Relaxed structures from a DFT study of the aqueous cleavage of the Si-N bond of Si(NH2)3-N(CH3)2 (a cluster model of SiCN) by H3PO4; 3 further explicit waters

They can include metastable forms and fragments. Learned potentials proposed many of the starting structures.

The reactants' complex (2 C, 21 H, 4 N, 7 O, 1 P and 1 Si atoms, singlet), relaxed in B3LYP-D4 in a continuum of water:
36
pbc="F F F"
C -2.293 -1.825 -0.926
N -1.638 -0.499 -0.723
C -2.613 0.514 -0.223
Si -0.616 0.118 -2.144
N 0.369 1.406 -1.694
N 0.44 -1.229 -2.414
N -1.778 0.608 -3.271
O 0.24 -0.739 1.264
P 1.699 -1.071 1.01
O 1.819 -2.077 -0.215
O 2.436 0.232 0.435
O 2.457 -1.649 2.17
O 3.301 0.159 4.017
O -0.334 1.68 2.353
O 2.398 2.123 2.283
H -3.014 -1.759 -1.752
H -2.818 -2.104 -0.003
H -1.533 -2.582 -1.15
H -3.446 0.601 -0.932
H -2.988 0.19 0.756
H -2.112 1.485 -0.123
H 1.187 1.252 -1.106
H 0.01 2.354 -1.62
H 0.009 -2.091 -2.756
H 1.221 -1.012 -3.037
H -1.5 1.11 -4.112
H -2.637 0.082 -3.422
H -0.927 -0.629 0.049
H 1.295 -1.78 -1.031
H 2.455 0.997 1.092
H 2.771 0.039 4.819
H 2.99 -0.549 3.394
H -0.815 2.196 1.689
H -0.181 0.796 1.931
H 2.727 1.539 3.008
H 1.416 2.113 2.384

The products' complex (2 C, 21 H, 4 N, 7 O, 1 P and 1 Si atoms, singlet), relaxed in B3LYP-D4 in a continuum of water:
36
pbc="F F F"
C 1.556 2.605 -2.435
N 0.499 1.634 -2.075
C 0.003 0.817 -3.204
Si -1.475 -1.049 1.193
N -0.457 -2.563 1.37
N -1.954 -1.116 -0.422
N -2.812 -1.025 2.213
O 1.912 0.261 2.511
P 1.013 0.744 1.387
O 0.791 2.245 1.356
O 1.406 0.176 0.018
O -0.469 0.116 1.719
O 1.301 -2.117 3.543
O 1.485 -2.364 -0.687
O -1.229 3.003 -0.234
H 1.848 3.156 -1.533
H 2.422 2.061 -2.836
H 1.171 3.301 -3.192
H -0.41 1.477 -3.979
H 0.835 0.233 -3.617
H -0.778 0.141 -2.836
H 0.11 -2.532 2.252
H -1.017 -3.423 1.379
H -2.664 -0.48 -0.779
H -1.315 -1.41 -1.158
H -2.763 -0.68 3.168
H -3.634 -1.599 2.045
H 0.242 -2.653 0.592
H -0.516 2.737 0.415
H -0.287 2.144 -1.623
H 0.864 1.005 -1.301
H 0.885 -1.962 4.404
H 2.336 -2.758 -0.448
H 1.554 -1.4 -0.428
H 1.55 -1.209 3.203
H -2.005 2.482 0.02

An intermediate (2 C, 21 H, 4 N, 7 O, 1 P and 1 Si atoms, singlet), relaxed in B3LYP-D4 in a continuum of water:
36
pbc="F F F"
C 1.201 -2.702 0.681
N 0.2 -1.709 0.215
C -0.702 -2.346 -0.782
Si 0.883 0.1 -0.329
N 1.511 0.376 1.274
N 1.437 1.907 -0.855
N 1.72 -0.556 -1.661
O -2.24 2.256 -1.573
P -1.923 1.532 -0.295
O -3.034 0.743 0.348
O -1.353 2.623 0.731
O -0.714 0.541 -0.542
O -0.547 1.36 2.923
O -0.14 2.562 -3.243
O -1.948 -0.933 2.159
H 1.861 -2.979 -0.15
H 0.686 -3.604 1.043
H 1.807 -2.296 1.499
H -0.118 -2.681 -1.649
H -1.459 -1.626 -1.106
H -1.193 -3.218 -0.326
H 1.764 -0.419 1.855
H 2.244 1.077 1.371
H 2.452 2.031 -0.921
H 1.096 2.611 -0.194
H 2.268 0.003 -2.307
H 1.769 -1.543 -1.886
H 0.246 1.047 2.407
H -2.451 -0.384 1.498
H -0.411 -1.489 1.02
H 1.029 2.158 -1.775
H -1.108 2.226 1.622
H -0.949 2.44 -2.679
H -0.154 1.82 -3.866
H -1.128 0.568 2.901
H -2.603 -1.499 2.593

An intermediate (2 C, 21 H, 4 N, 7 O, 1 P and 1 Si atoms, singlet), relaxed in B3LYP-D4 in a continuum of water:
36
pbc="F F F"
C 1.096 -2.791 0.616
N 0.113 -1.809 0.089
C -0.639 -2.413 -1.047
Si 0.742 0.025 -0.283
N 1.205 0.234 1.514
N 1.302 1.859 -0.563
N 1.905 -0.523 -1.379
O -2.327 1.979 -1.806
P -1.949 1.61 -0.38
O -3.055 0.941 0.421
O -1.267 2.76 0.365
O -0.817 0.44 -0.536
O -0.253 2.273 2.722
O -0.009 2.422 -3.147
O -1.99 -1.035 1.934
H 1.793 -3.083 -0.18
H 0.563 -3.687 0.968
H 1.668 -2.371 1.451
H 0.05 -2.634 -1.872
H -1.41 -1.715 -1.386
H -1.108 -3.349 -0.712
H 1.045 -0.58 2.116
H 2.201 0.465 1.62
H 2.28 2.082 -0.355
H 0.689 2.493 -0.027
H 2.521 0.097 -1.898
H 2.04 -1.493 -1.646
H 0.67 1.021 1.981
H -2.432 -0.322 1.394
H -0.602 -1.648 0.828
H 1.116 2.105 -1.553
H -0.733 2.504 1.867
H 0.088 1.701 -3.786
H -0.891 2.261 -2.711
H -0.928 1.885 3.3
H -2.674 -1.704 2.08

An intermediate (2 C, 21 H, 4 N, 7 O, 1 P and 1 Si atoms, singlet), relaxed in B3LYP-D4 in a continuum of water:
36
pbc="F F F"
C 1.418 -0.565 2.129
N 0.029 -0.721 1.612
C -0.516 -2.039 2.031
Si -0.28 -0.195 -0.295
N 1.513 -0.751 -0.791
N -2.108 0.288 0.207
N -0.876 -1.74 -0.944
O -0.432 0.769 -1.813
P 0.125 2.141 -1.191
O -0.924 3.223 -1.148
O 1.446 2.552 -1.79
O 0.309 1.426 0.235
O 3.536 1.4 -0.543
O -1.01 -1.642 -3.729
O -2.492 3.121 1.032
H 1.399 -0.598 3.227
H 2.041 -1.392 1.767
H 1.831 0.391 1.797
H -1.571 -2.125 1.75
H 0.055 -2.836 1.538
H -0.421 -2.143 3.121
H 1.804 -1.649 -0.395
H 2.26 -0.068 -0.578
H -2.578 -0.373 0.833
H -2.197 1.223 0.642
H -0.27 -2.551 -0.82
H -1.812 -2.034 -0.669
H 1.53 -0.877 -1.807
H -1.903 3.251 0.241
H 4.249 1.262 -1.183
H -2.681 0.32 -0.642
H -0.867 -0.712 -3.959
H -0.965 -1.649 -2.729
H -0.513 -0.009 2.113
H 2.831 1.894 -1.042
H -1.96 3.409 1.789

A reactant or product on its own (8 H, 3 N, 4 O, 1 P and 1 Si atoms, singlet), relaxed in B3LYP-D4 in a continuum of water:
17
pbc="F F F"
N 1.385 -0.483 -1.219
Si -0.029 0.299 -0.779
N 0.284 1.715 0.361
N -0.82 0.991 -2.084
O -0.903 -0.675 0.216
P -0.681 -1.195 1.738
O 0.087 -0.135 2.469
O 0.344 -2.427 1.547
O -1.998 -1.672 2.242
H 2.035 -0.112 -1.908
H 1.778 -1.247 -0.675
H -0.493 2.389 0.409
H 1.128 2.251 0.125
H -0.915 0.493 -2.967
H -1.528 1.715 -1.977
H -0.071 -3.226 1.181
H 0.397 1.318 1.321
